Relaxed structures from a DFT study of the aqueous oxidation of the Ge-Si bond of GeH2(SiH3)-SiH3 (a cluster model of SiGe) by HO2⁻; 6 further explicit waters, multistep oxidation

They can include metastable forms and fragments. Learned potentials proposed many of the starting structures.

The reactants' complex (1 Ge, 21 H, 8 O and 2 Si atoms, charge -1, singlet), relaxed in B3LYP-D4 in a continuum of water:
32
pbc="F F F"
Si -1.17 -1.459 3.337
Ge -0.034 0.327 2.224
Si 2.198 -0.323 1.666
O 0.824 -0.272 -1.743
O 0.148 -0.155 -3.037
O -0.59 -2.159 -0.665
O -2.209 1.013 -2.246
O 3.171 -1.284 -2.342
O -1.13 3.106 -0.745
O 1.363 2.226 -1.306
O -2.955 -0.891 -0.346
H -0.521 -1.738 4.646
H -2.597 -1.123 3.581
H -1.111 -2.695 2.514
H -0.818 0.74 0.965
H 0.017 1.554 3.163
H 2.189 -1.573 0.865
H 2.905 0.735 0.9
H 2.958 -0.578 2.919
H -0.714 0.269 -2.788
H 0.008 -1.426 -1.044
H -0.155 -2.456 0.147
H -2.538 0.364 -1.581
H -1.892 1.778 -1.711
H 2.27 -0.883 -2.124
H 3.713 -0.533 -2.625
H -0.186 2.829 -0.893
H -1.309 2.868 0.178
H 1.188 1.23 -1.439
H 1.99 2.279 -0.57
H -2.091 -1.382 -0.382
H -2.92 -0.388 0.482

The products' complex (1 Ge, 21 H, 8 O and 2 Si atoms, charge -1, singlet), relaxed in B3LYP-D4 in a continuum of water:
32
pbc="F F F"
Si 2.526 -3.584 0.578
Ge 1.409 -1.906 1.862
Si -0.712 1.794 2.899
O -0.637 1.265 1.379
O 0.59 -0.876 0.6
O -1.54 -1.586 -0.984
O -0.515 -0.281 -3.231
O 1.784 0.149 -1.632
O -1.542 2.199 -2.38
O 0.524 2.511 -0.667
O -2.742 0.808 -0.194
H 3.539 -2.948 -0.301
H 3.2 -4.555 1.478
H 1.536 -4.303 -0.263
H 0.311 -2.458 2.798
H 2.355 -0.99 2.667
H -2.108 2.13 3.324
H -0.21 0.784 3.883
H 0.099 3.032 3.124
H 0.129 -0.049 0.973
H -0.74 -1.472 -0.415
H -2.094 -0.812 -0.723
H -2.513 1.34 -0.983
H -0.906 -0.826 -2.506
H 1.072 -0.017 -2.291
H 1.439 -0.282 -0.811
H -0.776 2.435 -1.788
H -1.765 3.004 -2.87
H 0.1 2.098 0.142
H 1.082 1.787 -1.028
H -0.905 0.608 -3.084
H -1.992 1 0.443

An intermediate (1 Ge, 21 H, 8 O and 2 Si atoms, charge -1, singlet), relaxed in B3LYP-D4 in a continuum of water:
32
pbc="F F F"
Si 2.2 -2.527 -4.603
Ge 0.827 -3.146 -2.724
Si 0.533 -1.355 -0.919
O 0.212 -0.148 0.488
O 0.91 1.115 0.305
O 0.206 2.603 2.611
O -2.033 3.249 1.2
O -0.827 2.579 -1.157
O 1.064 -0.99 2.925
O -1.077 0.47 3.944
O -2.326 0.41 1.41
H 3.574 -2.134 -4.168
H 1.643 -1.341 -5.32
H 2.388 -3.581 -5.644
H 1.485 -4.504 -2.281
H -0.475 -3.667 -3.436
H -0.032 -0.409 -1.921
H 2.004 -1.304 -0.696
H -0.344 -2.255 -0.112
H -1.652 0.403 3.148
H 0.555 2.079 1.855
H -0.205 1.925 3.195
H -1.237 3.17 1.788
H -2.487 4.067 1.454
H -1.419 1.994 -1.655
H -1.365 2.903 -0.395
H 0.787 -0.728 2.007
H 0.985 -1.955 2.944
H 0.292 1.624 -0.292
H -0.326 -0.13 3.726
H -1.442 0.204 1.017
H -2.416 1.377 1.303
